Relaxed structures from a DFT study of the gas-phase oxidative addition Mo(CH2CHCH2)Cp(CO) + SiH2Cl2 → Mo(CH2CHCH2)(SiH2Cl)CpCl(CO)

They can include metastable forms and fragments. Learned potentials proposed many of the starting structures.

A free molecule (9 C, 2 Cl, 12 H, 1 Mo, 1 O and 1 Si atoms, singlet), relaxed in ωB97X-D3(BJ):
26
pbc="F F F"
Mo -0.09 -0.067 -0.045
C -0.906 -1.997 -1.09
H -0.533 -2.974 -0.774
H -1.978 -1.822 -0.989
C -0.145 -1.27 -2.007
H 0.82 -1.669 -2.336
C -0.479 0.095 -2.289
H -1.531 0.382 -2.33
H 0.167 0.649 -2.973
C 0.252 0.682 2.113
H 0.058 1.689 2.477
C -0.621 -0.435 2.209
H -1.654 -0.397 2.549
C 0.037 -1.581 1.7
H -0.389 -2.581 1.652
C 1.347 -1.196 1.274
H 2.128 -1.855 0.901
C 1.474 0.211 1.546
H 2.362 0.824 1.4
C 1.584 0.47 -0.977
O 2.55 0.771 -1.508
Cl -2.529 0.443 -0.046
Si -0.581 2.366 -0.126
H -1.129 2.84 -1.418
H -1.406 2.908 0.977
Cl 1.194 3.512 0.108
